Relaxed structures from a DFT study of NEt3 adsorbed on Mo(110), with half a layer of O in threefold hollows (2×1)

They can include metastable forms and reference structures, such as a clean host or a free molecule. Learned potentials proposed many of the starting structures, and made any amorphous part.

A slab (C6H15Mo64NO8), relaxed in r2SCAN+rVV10 with the first 32 atoms held:
94
Lattice="10.8912 0 0 -3.6304 10.2683 0 0 0 29" pbc="T T F"
Mo 0.908 1.284 5
Mo 3.63 1.284 5
Mo 6.353 1.284 5
Mo 9.076 1.284 5
Mo 0 3.851 5
Mo 2.723 3.851 5
Mo 5.446 3.851 5
Mo 8.168 3.851 5
Mo -0.908 6.418 5
Mo 1.815 6.418 5
Mo 4.538 6.418 5
Mo 7.261 6.418 5
Mo -1.815 8.985 5
Mo 0.908 8.985 5
Mo 3.63 8.985 5
Mo 6.353 8.985 5
Mo 0 0 7.223
Mo 2.723 0 7.223
Mo 5.446 0 7.223
Mo 8.168 0 7.223
Mo -0.908 2.567 7.223
Mo 1.815 2.567 7.223
Mo 4.538 2.567 7.223
Mo 7.261 2.567 7.223
Mo -1.815 5.134 7.223
Mo 0.908 5.134 7.223
Mo 3.63 5.134 7.223
Mo 6.353 5.134 7.223
Mo -2.723 7.701 7.223
Mo 0 7.701 7.223
Mo 2.723 7.701 7.223
Mo 5.446 7.701 7.223
Mo 3.611 1.296 9.428
Mo 9.055 1.299 9.426
Mo 2.708 3.873 9.444
Mo 8.148 3.864 9.425
Mo 1.812 6.423 9.445
Mo 7.243 6.434 9.423
Mo 0.89 8.999 9.428
Mo 6.335 9.006 9.423
Mo 0.904 1.293 9.482
Mo 6.344 1.291 9.484
Mo -0.004 3.858 9.483
Mo 5.429 3.868 9.486
Mo -0.912 6.425 9.478
Mo 4.531 6.424 9.496
Mo -1.82 8.993 9.483
Mo 3.624 8.995 9.481
Mo 5.335 0.078 11.634
Mo 10.78 0.082 11.626
Mo 4.416 2.647 11.614
Mo 9.861 2.64 11.626
Mo 8.949 5.214 11.622
Mo 2.614 7.779 11.621
Mo 8.063 7.785 11.623
Mo 1.819 2.533 11.689
Mo 7.273 2.533 11.692
Mo 0.908 5.095 11.681
Mo 6.37 5.109 11.676
Mo 0.014 7.671 11.687
Mo 5.471 7.682 11.677
Mo -0.889 10.236 11.697
Mo 4.552 10.241 11.695
Mo 3.506 5.185 11.77
O 1.304 0.905 12.815
O 6.739 0.911 12.817
O 0.376 3.47 12.811
O 5.846 3.477 12.802
O -0.516 6.041 12.801
O 5.003 6.097 12.822
O -1.415 8.611 12.814
O 4.043 8.616 12.809
H 1.87 7.322 13.982
H 2.246 3.071 14.328
H 3.981 3.12 14.636
H 0.925 4.994 14.569
H 5.791 4.681 14.676
N 3.005 4.954 14.769
C 3.015 3.493 14.983
C 1.568 7.008 14.992
H 4.196 6.633 15.076
H 0.527 7.307 15.122
C 1.69 5.507 15.154
C 4.057 5.658 15.544
C 5.4 4.962 15.65
H 2.184 7.567 15.697
H 6.107 5.653 16.113
H 1.492 5.27 16.21
H 5.362 4.066 16.27
H 2.933 1.918 16.433
C 2.75 2.993 16.403
H 3.672 5.842 16.561
H 1.716 3.155 16.709
H 3.404 3.464 17.138

A slab (C6H15Mo64NO8), relaxed in r2SCAN+rVV10 with the first 32 atoms held:
94
Lattice="10.8912 0 0 -3.6304 10.2683 0 0 0 29" pbc="T T F"
Mo 0.908 1.284 5
Mo 3.63 1.284 5
Mo 6.353 1.284 5
Mo 9.076 1.284 5
Mo 0 3.851 5
Mo 2.723 3.851 5
Mo 5.446 3.851 5
Mo 8.168 3.851 5
Mo -0.908 6.418 5
Mo 1.815 6.418 5
Mo 4.538 6.418 5
Mo 7.261 6.418 5
Mo -1.815 8.985 5
Mo 0.908 8.985 5
Mo 3.63 8.985 5
Mo 6.353 8.985 5
Mo 0 0 7.223
Mo 2.723 0 7.223
Mo 5.446 0 7.223
Mo 8.168 0 7.223
Mo -0.908 2.567 7.223
Mo 1.815 2.567 7.223
Mo 4.538 2.567 7.223
Mo 7.261 2.567 7.223
Mo -1.815 5.134 7.223
Mo 0.908 5.134 7.223
Mo 3.63 5.134 7.223
Mo 6.353 5.134 7.223
Mo -2.723 7.701 7.223
Mo 0 7.701 7.223
Mo 2.723 7.701 7.223
Mo 5.446 7.701 7.223
Mo 3.61 1.296 9.428
Mo 9.055 1.3 9.426
Mo 2.708 3.873 9.444
Mo 8.148 3.864 9.425
Mo 1.812 6.423 9.445
Mo 7.243 6.434 9.423
Mo 0.889 8.999 9.428
Mo 6.335 9.006 9.423
Mo 0.904 1.293 9.482
Mo 6.344 1.291 9.485
Mo -0.004 3.858 9.483
Mo 5.429 3.868 9.486
Mo -0.913 6.425 9.478
Mo 4.531 6.424 9.496
Mo -1.82 8.993 9.482
Mo 3.623 8.995 9.481
Mo 5.335 0.078 11.634
Mo 10.779 0.082 11.626
Mo 4.416 2.648 11.615
Mo 9.861 2.64 11.626
Mo 8.949 5.214 11.622
Mo 2.614 7.779 11.621
Mo 8.062 7.785 11.623
Mo 1.819 2.533 11.689
Mo 7.272 2.533 11.692
Mo 0.908 5.095 11.681
Mo 6.37 5.109 11.676
Mo 0.014 7.672 11.687
Mo 5.471 7.683 11.678
Mo -0.89 10.236 11.697
Mo 4.552 10.242 11.695
Mo 3.506 5.186 11.769
O 1.303 0.906 12.816
O 6.738 0.911 12.817
O 0.375 3.471 12.812
O 5.845 3.478 12.803
O -0.517 6.041 12.801
O 5.002 6.097 12.822
O -1.415 8.611 12.814
O 4.043 8.616 12.809
H 1.858 7.333 13.979
H 2.234 3.083 14.337
H 3.969 3.132 14.645
H 0.914 5.007 14.572
H 5.776 4.687 14.679
N 2.994 4.967 14.773
C 3.003 3.507 14.991
C 1.557 7.022 14.991
H 4.186 6.646 15.072
H 0.516 7.322 15.12
C 1.679 5.522 15.156
C 4.047 5.673 15.544
C 5.389 4.976 15.651
H 2.173 7.583 15.693
H 6.098 5.668 16.108
H 1.481 5.287 16.213
H 5.351 4.084 16.278
H 2.923 1.937 16.447
C 2.737 3.012 16.413
H 3.663 5.862 16.56
H 1.704 3.174 16.718
H 3.39 3.487 17.146

A slab (C6H15Mo64NO8), relaxed in r2SCAN+rVV10 with the first 32 atoms held:
94
Lattice="10.8912 0 0 -3.6304 10.2683 0 0 0 29" pbc="T T F"
Mo 0.908 1.284 5
Mo 3.63 1.284 5
Mo 6.353 1.284 5
Mo 9.076 1.284 5
Mo 0 3.851 5
Mo 2.723 3.851 5
Mo 5.446 3.851 5
Mo 8.168 3.851 5
Mo -0.908 6.418 5
Mo 1.815 6.418 5
Mo 4.538 6.418 5
Mo 7.261 6.418 5
Mo -1.815 8.985 5
Mo 0.908 8.985 5
Mo 3.63 8.985 5
Mo 6.353 8.985 5
Mo 0 0 7.223
Mo 2.723 0 7.223
Mo 5.446 0 7.223
Mo 8.168 0 7.223
Mo -0.908 2.567 7.223
Mo 1.815 2.567 7.223
Mo 4.538 2.567 7.223
Mo 7.261 2.567 7.223
Mo -1.815 5.134 7.223
Mo 0.908 5.134 7.223
Mo 3.63 5.134 7.223
Mo 6.353 5.134 7.223
Mo -2.723 7.701 7.223
Mo 0 7.701 7.223
Mo 2.723 7.701 7.223
Mo 5.446 7.701 7.223
Mo 3.61 1.296 9.427
Mo 9.059 1.298 9.432
Mo 2.704 3.864 9.425
Mo 8.151 3.867 9.437
Mo 1.796 6.435 9.424
Mo 7.245 6.428 9.438
Mo 0.888 9.003 9.429
Mo 6.335 8.998 9.427
Mo 0.9 1.293 9.486
Mo 6.349 1.291 9.483
Mo -0.01 3.861 9.486
Mo 5.441 3.859 9.483
Mo -0.915 6.426 9.49
Mo 4.536 6.424 9.481
Mo -1.822 8.993 9.485
Mo 3.626 8.993 9.483
Mo 5.332 0.08 11.633
Mo 10.782 0.074 11.633
Mo 4.416 2.64 11.626
Mo 9.868 2.64 11.641
Mo 3.515 5.218 11.617
Mo 2.614 7.783 11.627
Mo 8.057 7.787 11.629
Mo 1.833 2.534 11.691
Mo 7.264 2.534 11.686
Mo 0.93 5.109 11.683
Mo 6.376 5.101 11.714
Mo 8.954 5.196 11.666
Mo 0.018 7.674 11.693
Mo 5.465 7.675 11.693
Mo -0.892 10.239 11.7
Mo 4.555 10.236 11.694
O 1.297 0.914 12.82
O 6.755 0.911 12.816
O 0.424 3.497 12.806
O 5.825 3.467 12.808
O -0.49 6.056 12.816
O 4.926 6.055 12.802
O -1.414 8.613 12.819
O 4.027 8.613 12.812
H 8.954 2.487 13.971
H -1.886 6.661 14.634
H -0.733 4.648 14.731
H 5.35 5.207 14.75
H 7.271 6.734 14.899
H -0.518 2.27 15.009
C 9.358 2.667 14.984
N 8.103 4.83 14.986
H 6.825 3.203 15.19
C 9.368 4.151 15.295
C 8.196 6.273 15.257
H 8.735 2.088 15.666
C 6.995 4.157 15.692
C 5.686 4.917 15.742
H 4.925 4.266 16.175
H -1.285 4.267 16.365
H 5.743 5.814 16.36
H 7.318 3.92 16.721
C 8.447 6.682 16.708
H -2.493 7.77 16.783
H -1.457 6.375 17.054
H 7.703 6.268 17.39

A slab (C6H15Mo64NO8), relaxed in r2SCAN+rVV10 with the first 32 atoms held:
94
Lattice="10.8912 0 0 -3.6304 10.2683 0 0 0 29" pbc="T T F"
Mo 0.908 1.284 5
Mo 3.63 1.284 5
Mo 6.353 1.284 5
Mo 9.076 1.284 5
Mo 0 3.851 5
Mo 2.723 3.851 5
Mo 5.446 3.851 5
Mo 8.168 3.851 5
Mo -0.908 6.418 5
Mo 1.815 6.418 5
Mo 4.538 6.418 5
Mo 7.261 6.418 5
Mo -1.815 8.985 5
Mo 0.908 8.985 5
Mo 3.63 8.985 5
Mo 6.353 8.985 5
Mo 0 0 7.223
Mo 2.723 0 7.223
Mo 5.446 0 7.223
Mo 8.168 0 7.223
Mo -0.908 2.567 7.223
Mo 1.815 2.567 7.223
Mo 4.538 2.567 7.223
Mo 7.261 2.567 7.223
Mo -1.815 5.134 7.223
Mo 0.908 5.134 7.223
Mo 3.63 5.134 7.223
Mo 6.353 5.134 7.223
Mo -2.723 7.701 7.223
Mo 0 7.701 7.223
Mo 2.723 7.701 7.223
Mo 5.446 7.701 7.223
Mo 3.611 1.3 9.429
Mo 9.058 1.297 9.429
Mo 2.704 3.865 9.431
Mo 8.152 3.865 9.431
Mo 1.797 6.43 9.429
Mo 7.245 6.433 9.434
Mo 0.89 9.002 9.429
Mo 6.334 9.001 9.428
Mo 0.901 1.293 9.486
Mo 6.349 1.29 9.482
Mo -0.012 3.863 9.49
Mo 5.442 3.857 9.481
Mo -0.91 6.427 9.483
Mo 4.534 6.425 9.483
Mo -1.82 8.993 9.482
Mo 3.625 8.991 9.484
Mo 5.337 0.082 11.63
Mo 10.782 0.084 11.631
Mo 4.424 2.642 11.631
Mo 9.875 2.645 11.635
Mo 3.514 5.216 11.632
Mo 8.962 5.199 11.647
Mo 2.614 7.779 11.633
Mo 8.051 7.793 11.628
Mo 1.832 2.535 11.703
Mo 7.273 2.531 11.687
Mo 0.927 5.101 11.698
Mo 6.368 5.107 11.689
Mo 0.02 7.667 11.691
Mo 5.458 7.674 11.692
Mo -0.889 10.239 11.697
Mo 4.557 10.238 11.698
O 1.303 0.908 12.821
O 6.755 0.911 12.818
O 0.396 3.477 12.825
O 5.842 3.47 12.813
O -0.489 6.045 12.821
O 4.941 6.043 12.816
O -1.395 8.617 12.816
O 4.028 8.613 12.819
H 7.913 5.318 13.711
H 7.213 7.594 14.049
H 7.909 3.053 14.814
H 6.62 5.051 14.87
C 7.705 5.179 14.852
H 9.451 3.881 15.031
H -1.085 7.381 15.002
C 7.237 7.512 15.172
C 8.393 3.905 15.296
H 5.257 6.621 15.323
H 5.277 8.373 15.338
N 8.041 6.37 15.547
H 7.746 8.417 15.508
H -0.853 5.772 15.651
C 5.81 7.486 15.687
C -1.436 6.683 15.771
H 8.296 3.784 16.377
H 5.806 7.477 16.778
C -1.214 7.262 17.159
H -0.161 7.516 17.297
H -1.797 8.172 17.311
H -1.503 6.543 17.928

A slab (C6H15Mo64NO8), relaxed in rev-vdW-DF2 with the first 32 atoms held:
94
Lattice="10.9054 0 0 -3.6351 10.2817 0 0 0 29.0377" pbc="T T F"
Mo 0.909 1.286 5.007
Mo 3.635 1.286 5.007
Mo 6.361 1.286 5.007
Mo 9.088 1.286 5.007
Mo 0 3.856 5.007
Mo 2.727 3.856 5.007
Mo 5.453 3.856 5.007
Mo 8.179 3.856 5.007
Mo -0.909 6.426 5.007
Mo 1.817 6.426 5.007
Mo 4.544 6.426 5.007
Mo 7.27 6.426 5.007
Mo -1.817 8.997 5.007
Mo 0.909 8.997 5.007
Mo 3.635 8.997 5.007
Mo 6.361 8.997 5.007
Mo 0 0 7.232
Mo 2.727 0 7.232
Mo 5.453 0 7.232
Mo 8.179 0 7.232
Mo -0.909 2.57 7.232
Mo 1.817 2.57 7.232
Mo 4.544 2.57 7.232
Mo 7.27 2.57 7.232
Mo -1.817 5.141 7.232
Mo 0.909 5.141 7.232
Mo 3.635 5.141 7.232
Mo 6.361 5.141 7.232
Mo -2.727 7.711 7.232
Mo 0 7.711 7.232
Mo 2.727 7.711 7.232
Mo 5.453 7.711 7.232
Mo 3.614 1.299 9.439
Mo 9.066 1.302 9.437
Mo 8.157 3.87 9.436
Mo 7.251 6.444 9.434
Mo 0.89 9.012 9.439
Mo 6.342 9.018 9.434
Mo 0.904 1.295 9.494
Mo 6.351 1.293 9.496
Mo -0.005 3.863 9.495
Mo 2.71 3.879 9.454
Mo 5.436 3.872 9.497
Mo -0.915 6.434 9.49
Mo 1.811 6.433 9.454
Mo 4.535 6.432 9.508
Mo -1.824 9.005 9.495
Mo 3.627 9.006 9.494
Mo 5.339 0.086 11.649
Mo 10.791 0.09 11.643
Mo 4.42 2.659 11.633
Mo 9.872 2.652 11.642
Mo 8.96 5.228 11.638
Mo 2.615 7.795 11.64
Mo 8.07 7.803 11.639
Mo 1.815 2.545 11.699
Mo 7.275 2.545 11.702
Mo 0.903 5.11 11.693
Mo 6.369 5.123 11.686
Mo 0.006 7.689 11.696
Mo 5.469 7.7 11.69
Mo -0.899 10.258 11.708
Mo 4.551 10.263 11.705
Mo 3.507 5.203 11.769
O 1.31 0.913 12.841
O 6.753 0.918 12.841
O 0.382 3.482 12.836
O 5.858 3.488 12.827
O -0.513 6.054 12.826
O 5.004 6.105 12.844
O -1.413 8.627 12.838
O 4.05 8.633 12.834
H 1.853 7.324 14.034
H 2.214 3.087 14.413
H 3.961 3.116 14.718
H 5.782 4.661 14.74
H 0.906 5.01 14.675
N 2.992 4.962 14.884
C 2.992 3.496 15.077
C 1.564 7.036 15.065
H 4.206 6.642 15.155
H 0.52 7.348 15.207
C 1.679 5.533 15.258
C 4.064 5.664 15.637
C 5.408 4.956 15.725
H 2.199 7.611 15.752
H 6.135 5.65 16.172
H 1.473 5.316 16.328
H 5.375 4.06 16.36
H 2.869 1.885 16.501
C 2.729 2.976 16.496
H 3.697 5.864 16.666
H 1.7 3.176 16.826
H 3.418 3.407 17.235

A slab (C6H15Mo64NO8), relaxed in vdW-DF2 with the first 32 atoms held:
94
Lattice="11.1831 0 0 -3.7277 10.5435 0 0 0 29.7772" pbc="T T F"
Mo 0.932 1.318 5.134
Mo 3.727 1.318 5.134
Mo 6.523 1.318 5.134
Mo 9.319 1.318 5.134
Mo 0 3.954 5.134
Mo 2.796 3.954 5.134
Mo 5.592 3.954 5.134
Mo 8.387 3.954 5.134
Mo -0.932 6.59 5.134
Mo 1.864 6.59 5.134
Mo 4.66 6.59 5.134
Mo 7.456 6.59 5.134
Mo -1.864 9.226 5.134
Mo 0.932 9.226 5.134
Mo 3.727 9.226 5.134
Mo 6.523 9.226 5.134
Mo 0 0 7.417
Mo 2.796 0 7.417
Mo 5.592 0 7.417
Mo 8.387 0 7.417
Mo -0.932 2.636 7.417
Mo 1.864 2.636 7.417
Mo 4.66 2.636 7.417
Mo 7.456 2.636 7.417
Mo -1.864 5.272 7.417
Mo 0.932 5.272 7.417
Mo 3.727 5.272 7.417
Mo 6.523 5.272 7.417
Mo -2.796 7.907 7.417
Mo 0 7.907 7.417
Mo 2.796 7.907 7.417
Mo 5.592 7.907 7.417
Mo 0.93 1.326 9.739
Mo 3.706 1.333 9.681
Mo 6.519 1.325 9.741
Mo 9.297 1.335 9.681
Mo -0.002 3.962 9.739
Mo 2.777 3.974 9.688
Mo 5.582 3.967 9.741
Mo 8.366 3.97 9.681
Mo -0.935 6.598 9.736
Mo 1.851 6.601 9.689
Mo 4.655 6.596 9.748
Mo 7.435 6.607 9.68
Mo -1.868 9.234 9.74
Mo 0.911 9.243 9.68
Mo 3.723 9.234 9.738
Mo 6.503 9.246 9.68
Mo 5.46 0.085 11.947
Mo 11.05 0.089 11.945
Mo 4.521 2.723 11.936
Mo 10.112 2.717 11.944
Mo 9.177 5.359 11.941
Mo 2.663 7.997 11.936
Mo 8.257 7.996 11.943
Mo 1.886 2.595 12.004
Mo 7.482 2.596 12.011
Mo 0.955 5.23 12.004
Mo 6.553 5.237 12.003
Mo 3.585 5.342 12.008
Mo 0.025 7.871 12.001
Mo 5.624 7.874 12.006
Mo -0.902 10.505 12.014
Mo 4.689 10.508 12.013
O 1.342 0.926 13.139
O 6.924 0.926 13.138
O 0.397 3.561 13.133
O 6.001 3.562 13.129
O -0.522 6.197 13.128
O 5.095 6.224 13.141
O -1.453 8.833 13.137
O 4.143 8.837 13.133
H 1.87 7.527 14.619
H 1.869 3.293 15.102
H 5.549 4.694 15.173
H 3.611 3.179 15.318
H 0.733 5.302 15.304
N 2.807 5.108 15.534
C 1.509 7.297 15.627
C 2.702 3.629 15.722
H 0.486 7.67 15.71
H 4.113 6.725 15.784
C 1.523 5.783 15.886
C 5.284 4.969 16.191
C 3.961 5.747 16.244
H 2.132 7.849 16.332
H 6.077 5.609 16.587
H 5.26 4.062 16.798
H 1.287 5.621 16.951
H 2.476 2.025 17.156
C 2.477 3.118 17.166
H 3.689 5.926 17.298
H 1.517 3.445 17.569
H 3.264 3.447 17.848
